Relaxed structures from a DFT study of BHCl adsorbed on Mo(321)

They can include metastable forms and reference structures, such as a clean host or a free molecule. Learned potentials proposed many of the starting structures, and made any amorphous part.

A slab (BClHMo66), relaxed in rev-vdW-DF2 with the first 30 atoms held:
69
Lattice="9.9571 0 0 -1.9914 11.1768 0 0 0 22.5" pbc="T T F"
Mo 0 0 6
Mo 7.966 1.863 6
Mo 5.974 3.726 6
Mo 3.983 5.588 6
Mo 1.991 7.451 6
Mo 0 9.314 6
Mo 2.987 0.532 6.841
Mo 0.996 2.395 6.841
Mo 8.961 4.258 6.841
Mo 6.97 6.121 6.841
Mo 4.978 7.983 6.841
Mo 2.987 9.846 6.841
Mo 5.974 1.065 7.683
Mo 3.983 2.927 7.683
Mo 1.991 4.79 7.683
Mo 0 6.653 7.683
Mo 7.966 8.516 7.683
Mo 5.974 10.379 7.683
Mo 8.961 1.597 8.525
Mo 6.97 3.46 8.525
Mo 4.978 5.322 8.525
Mo 2.987 7.185 8.525
Mo 0.996 9.048 8.525
Mo -0.996 10.911 8.525
Mo 3.983 0.266 9.366
Mo 1.991 2.129 9.366
Mo 0 3.992 9.366
Mo 7.966 5.854 9.366
Mo 5.974 7.717 9.366
Mo 3.983 9.58 9.366
Mo 6.991 0.795 10.214
Mo 5.001 2.65 10.215
Mo 3.011 4.514 10.208
Mo 1.01 6.381 10.216
Mo -0.982 8.24 10.197
Mo 6.987 10.098 10.218
Mo 0.043 1.306 11.067
Mo 8.004 3.175 11.07
Mo 6.015 5.03 11.065
Mo 4.025 6.916 11.077
Mo 2.031 8.746 11.101
Mo 0.03 10.627 11.052
Mo 3.03 1.843 11.909
Mo 1.028 3.688 11.908
Mo -0.957 5.566 11.901
Mo 7 7.435 11.904
Mo 5.017 9.316 11.914
Mo 3.024 11.135 11.911
Mo 2.071 6.05 12.745
Mo -0.024 7.984 12.729
Mo 8.019 0.562 12.762
Mo 5.999 2.362 12.773
Mo 4.036 4.235 12.771
Mo 7.979 9.846 12.768
Mo 0.985 1.075 13.491
Mo 8.925 2.959 13.498
Mo 6.97 4.801 13.49
Mo 4.973 6.687 13.48
Mo 0.933 10.459 13.511
Mo 2.906 8.437 13.618
Mo 3.956 1.648 14.245
Mo 1.958 3.417 14.235
Mo 7.917 7.184 14.229
Mo 5.964 9.037 14.22
Mo 3.977 10.899 14.205
Mo 0.032 5.328 14.282
B 1.136 7.204 14.473
H 0.837 6.707 15.601
Cl 2.273 9.835 15.743

A slab (BClHMo66), relaxed in rev-vdW-DF2 with the first 30 atoms held:
69
Lattice="9.9571 0 0 -1.9914 11.1768 0 0 0 22.5" pbc="T T F"
Mo 0 0 6
Mo 7.966 1.863 6
Mo 5.974 3.726 6
Mo 3.983 5.588 6
Mo 1.991 7.451 6
Mo 0 9.314 6
Mo 2.987 0.532 6.841
Mo 0.996 2.395 6.841
Mo 8.961 4.258 6.841
Mo 6.97 6.121 6.841
Mo 4.978 7.983 6.841
Mo 2.987 9.846 6.841
Mo 5.974 1.065 7.683
Mo 3.983 2.927 7.683
Mo 1.991 4.79 7.683
Mo 0 6.653 7.683
Mo 7.966 8.516 7.683
Mo 5.974 10.379 7.683
Mo 8.961 1.597 8.525
Mo 6.97 3.46 8.525
Mo 4.978 5.322 8.525
Mo 2.987 7.185 8.525
Mo 0.996 9.048 8.525
Mo -0.996 10.911 8.525
Mo 3.983 0.266 9.366
Mo 1.991 2.129 9.366
Mo 0 3.992 9.366
Mo 7.966 5.854 9.366
Mo 5.974 7.717 9.366
Mo 3.983 9.58 9.366
Mo 6.991 0.785 10.206
Mo 4.982 2.65 10.17
Mo 3.002 4.521 10.221
Mo 1.013 6.385 10.214
Mo -0.976 8.243 10.218
Mo 6.994 10.104 10.225
Mo 0.039 1.312 11.077
Mo 8.007 3.175 11.073
Mo 6.009 5.03 11.063
Mo 4.025 6.9 11.07
Mo 2.034 8.759 11.079
Mo 0.045 10.625 11.075
Mo 3.008 1.858 11.87
Mo 1.054 3.708 11.887
Mo -0.952 5.554 11.92
Mo 7.014 7.413 11.922
Mo 5.022 9.29 11.909
Mo 3.022 11.144 11.909
Mo 5.946 2.39 12.647
Mo 3.997 4.263 12.744
Mo 7.995 0.512 12.802
Mo 2.005 6.11 12.784
Mo 0.035 7.971 12.764
Mo 7.998 9.836 12.779
Mo 1.005 1.074 13.495
Mo 8.925 2.91 13.526
Mo 4.946 6.678 13.493
Mo 2.972 8.545 13.496
Mo 1.009 10.44 13.494
Mo 6.915 4.818 13.609
Mo 1.987 3.426 14.202
Mo -0.025 5.299 14.222
Mo 7.961 7.173 14.235
Mo 5.962 9.026 14.237
Mo 4.017 1.633 14.268
Mo 4.04 10.894 14.251
B 6.905 2.744 14.633
H 6.624 3.871 15.239
Cl 5.989 1.545 16.062
